Relaxed surfaces of SrNi5 (Cmcm)

Miller indices refer to the conventional cell with roughly a = 9.8 Å, b = 7.7 Å, c = 4.8 Å. A slab's termination, or an adsorbate's site, needn't be the most stable one. Unless it was free, the lattice is the bulk crystal's, which may come from another functional.

A (110) slab (20 Ni and 4 Sr atoms, net moment 11.8 μB), relaxed in r2SCAN with the first 8 atoms held:
24
Lattice="4.7647 0 0 0 6.2397 0 0 0 26.6939" pbc="T T F"
Sr 3.573 6 11.642
Ni 1.191 1.63 12.535
Ni 3.573 2.403 12.901
Sr 1.191 4.272 13.793
Ni 0 1.157 14.534
Ni 2.382 1.157 14.534
Ni 3.573 3.073 15.286
Ni 3.573 5.547 15.426
Sr 1.191 2.854 7.708
Ni 2.4 6.072 8.522
Ni 4.747 6.072 8.522
Ni 3.573 1.707 9.268
Ni 3.573 4.165 9.283
Ni 1.191 4.722 9.97
Ni 1.191 1.008 10.139
Ni 0.002 2.908 10.922
Ni 2.38 2.908 10.922
Ni 1.191 6.065 16.066
Ni 1.191 2.239 16.319
Ni 0.012 4.217 16.945
Ni 2.37 4.217 16.945
Sr 3.573 0.885 17.962
Ni 1.191 3.137 18.606
Ni 3.573 3.682 18.853

A (100) slab (30 Ni and 6 Sr atoms, net moment 17.4 μB), relaxed in r2SCAN with the first 12 atoms held:
36
Lattice="4.7647 0 0 0 7.8161 0 0 0 28.0283" pbc="T T F"
Sr 3.573 1.38 12.564
Ni 1.191 3.294 12.564
Ni 3.573 4.522 12.564
Sr 1.191 6.437 12.564
Ni 0 3.908 14.529
Ni 2.382 3.908 14.529
Ni 1.191 1.855 14.58
Ni 3.573 5.961 14.58
Ni 3.573 2.053 15.412
Ni 1.191 5.763 15.412
Ni 0 0 15.464
Ni 2.382 0 15.464
Sr 1.191 2.365 7.709
Sr 3.573 5.451 7.709
Ni 3.573 0.448 7.852
Ni 1.191 7.368 7.852
Ni 3.573 2.075 9.68
Ni 1.191 5.741 9.68
Ni 0 0 9.804
Ni 2.382 0 9.804
Ni 1.191 1.868 10.596
Ni 0 3.908 10.57
Ni 2.382 3.908 10.57
Ni 3.573 5.948 10.596
Ni 3.573 0.62 17.437
Sr 1.191 2.535 17.436
Sr 3.573 5.281 17.436
Ni 1.191 7.196 17.437
Ni 0 0 19.39
Ni 2.382 0 19.39
Ni 3.573 2.005 19.522
Ni 1.191 5.811 19.522
Ni 0 3.908 20.099
Ni 2.382 3.908 20.099
Ni 1.191 1.864 20.217
Ni 3.573 5.952 20.217

A (530) slab (70 Ni and 14 Sr atoms, net moment 42.1 μB), relaxed in r2SCAN with the first 36 atoms held:
84
Lattice="4.7647 0 0 0 24.3878 0 0 0 28.1605" pbc="T T F"
Ni 1.191 2.97 12.264
Ni 3.573 6.313 12.283
Ni 1.191 17.687 12.377
Ni 0 10.688 12.636
Ni 2.382 10.688 12.636
Sr 3.573 22.141 12.605
Ni 0 0.955 12.666
Ni 2.382 0.955 12.666
Sr 1.191 13.889 12.697
Ni 3.573 18.344 12.924
Ni 1.191 5.329 13.018
Ni 3.573 8.673 13.037
Ni 1.191 9.011 13.823
Ni 3.573 12.355 13.842
Ni 1.191 23.728 13.936
Sr 3.573 3.795 14.164
Ni 0 6.997 14.225
Ni 2.382 6.997 14.225
Ni 0 16.729 14.195
Ni 2.382 16.729 14.195
Sr 1.191 19.931 14.256
Ni 3.573 -0.002 14.483
Ni 1.191 11.371 14.577
Ni 3.573 14.715 14.596
Ni 1.191 15.053 15.382
Ni 3.573 18.397 15.401
Ni 1.191 5.382 15.495
Sr 3.573 9.837 15.723
Sr 1.191 1.585 15.815
Ni 0 13.039 15.784
Ni 2.382 13.039 15.784
Ni 0 22.771 15.753
Ni 2.382 22.771 15.753
Ni 3.573 6.039 16.042
Ni 1.191 17.413 16.136
Ni 3.573 20.757 16.155
Ni 1.191 23.963 7.826
Sr 1.191 20.538 7.954
Ni 3.573 0.058 8.199
Ni 3.573 18.713 9.279
Sr 1.191 2.07 9.404
Ni 1.191 5.618 9.404
Ni 2.395 23.007 9.559
Ni 4.752 23.007 9.559
Ni 1.191 18.106 9.687
Ni 3.573 6.09 9.798
Ni 3.573 21.011 9.946
Ni 3.573 0.374 10.66
Ni 1.191 21.364 10.731
Sr 3.573 16.258 10.784
Ni 1.191 11.702 10.907
Sr 1.191 8.079 10.993
Ni 2.391 4.622 11.119
Ni 4.756 4.622 11.119
Ni 2.385 19.373 11.191
Ni 4.762 19.373 11.191
Ni 3.573 12.205 11.33
Ni 1.191 23.731 11.449
Ni 3.573 2.626 11.515
Ni 3.573 0.013 16.976
Ni 1.191 21.125 17.003
Ni 1.191 11.528 17.119
Ni 2.388 4.388 17.271
Ni 4.759 4.388 17.271
Sr 3.573 15.846 17.329
Ni 0.015 19.093 17.259
Ni 2.367 19.093 17.259
Sr 1.191 7.621 17.369
Ni 3.573 12.011 17.563
Ni 1.191 23.495 17.657
Ni 3.573 2.399 17.751
Ni 3.573 6.035 18.518
Ni 1.191 2.762 18.55
Ni 2.389 10.287 18.698
Ni 4.758 10.287 18.698
Ni 0.015 0.739 18.838
Ni 2.367 0.739 18.838
Sr 3.573 21.976 18.856
Ni 1.191 5.122 19.162
Ni 3.573 8.378 19.395
Ni 1.191 8.706 19.994
Sr 3.573 3.589 20.426
Ni 0.011 6.679 20.422
Ni 2.372 6.679 20.422

A (310) slab (40 Ni and 8 Sr atoms, net moment 24.2 μB), relaxed in r2SCAN with the first 19 atoms held:
48
Lattice="4.7647 0 0 0 12.6931 0 0 0 27.2748" pbc="T T F"
Ni 3.573 11.514 11.429
Ni 1.191 10.381 11.899
Ni 3.573 4.852 12.01
Sr 3.573 8.612 12.633
Ni 3.573 0.924 12.74
Ni 0 2.975 12.845
Ni 2.382 2.975 12.845
Ni 0 11.7 13.479
Ni 2.382 11.7 13.479
Ni 1.191 1.059 13.584
Sr 1.191 6.064 13.691
Ni 1.191 9.824 14.313
Ni 3.573 4.295 14.424
Ni 1.191 3.161 14.895
Ni 3.573 10.326 15.006
Sr 3.573 1.393 15.628
Ni 3.573 6.397 15.735
Ni 0 8.449 15.84
Ni 2.382 8.449 15.84
Sr 1.191 8.17 7.716
Ni 1.191 11.612 8.442
Ni 3.573 6.084 8.565
Ni 1.191 5.387 8.819
Ni 3.573 12.003 8.972
Sr 3.573 3.324 9.414
Ni 3.573 8.161 9.762
Ni 2.389 10.199 9.855
Ni 4.758 10.199 9.855
Ni 2.384 6.271 10.58
Ni 4.763 6.271 10.58
Ni 1.191 8.31 10.605
Sr 1.191 0.601 10.758
Ni 1.191 4.308 11.251
Ni 2.386 4.502 16.48
Ni 4.761 4.502 16.48
Ni 1.191 6.542 16.597
Sr 1.191 11.519 16.696
Ni 1.191 2.691 17.386
Ni 3.573 9.69 17.453
Ni 3.573 3.058 17.945
Ni 1.191 8.65 17.859
Ni 2.388 1.1 18.621
Ni 4.759 1.1 18.621
Sr 3.573 6.746 18.68
Ni 3.573 11.771 18.825
Ni 0.01 9.866 19.45
Ni 2.373 9.866 19.45
Ni 1.191 11.938 19.512
